Relaxed structures: Fm-3m ZrN(100) on P63mc CdSe(11-20)

5 cells of ZrN(100) on 1 of CdSe(11-20), with [031] along [0001]; the film is strained by +3.5% and −2.7% in the plane and +0.1% along its normal. The learned potential PET-MAD placed the film on the substrate, for up to three pairs of terminations. DFT then relaxed up to 6 Å on each side of the interface, with the rest of the substrate held and the rest of the film rigid, and the same atoms of each slab alone.

The strained slab of Fm-3m ZrN(100) alone (30 N and 30 Zr atoms), relaxed in r2SCAN+rVV10:
60
Lattice="7.0487 0 0 0 7.4971 0 0 0 25.6" pbc="T T F"
N 0.308 1 7.044
N 3.127 2.499 7.044
N 5.947 3.999 7.044
N 1.718 5.498 7.044
N 4.537 6.997 7.044
Zr 2.423 0.25 7.185
Zr 5.242 1.749 7.185
Zr 1.013 3.249 7.185
Zr 3.832 4.749 7.185
Zr 6.652 6.248 7.185
N 2.422 0.251 9.329
N 5.242 1.75 9.329
N 1.013 3.249 9.329
N 3.832 4.749 9.329
N 6.652 6.248 9.329
Zr 0.308 1 9.399
Zr 3.127 2.5 9.399
Zr 5.947 3.999 9.399
Zr 1.718 5.498 9.399
Zr 4.537 6.997 9.399
Zr 2.422 0.25 11.654
N 0.308 1 11.654
Zr 5.242 1.75 11.654
N 3.127 2.5 11.654
Zr 1.012 3.249 11.654
N 5.947 3.999 11.654
Zr 3.832 4.749 11.654
N 1.717 5.498 11.654
Zr 6.652 6.248 11.654
N 4.537 6.998 11.654
N 2.422 0.25 13.946
Zr 0.308 1 13.946
N 5.242 1.75 13.946
Zr 3.127 2.5 13.946
N 1.012 3.249 13.946
Zr 5.947 3.999 13.946
N 3.832 4.749 13.946
Zr 1.717 5.498 13.946
N 6.652 6.248 13.946
Zr 4.537 6.998 13.946
Zr 2.421 0.25 16.22
Zr 5.241 1.749 16.22
Zr 1.012 3.249 16.22
Zr 3.831 4.748 16.22
Zr 6.651 6.247 16.22
N 0.308 0.999 16.252
N 3.128 2.499 16.252
N 5.947 3.998 16.252
N 1.718 5.498 16.252
N 4.537 6.997 16.252
Zr 0.308 1 18.402
Zr 3.127 2.5 18.402
Zr 5.947 3.999 18.402
Zr 1.718 5.499 18.402
Zr 4.537 6.998 18.402
N 2.424 0.251 18.6
N 5.244 1.75 18.6
N 1.015 3.25 18.6
N 3.834 4.749 18.6
N 6.653 6.249 18.6
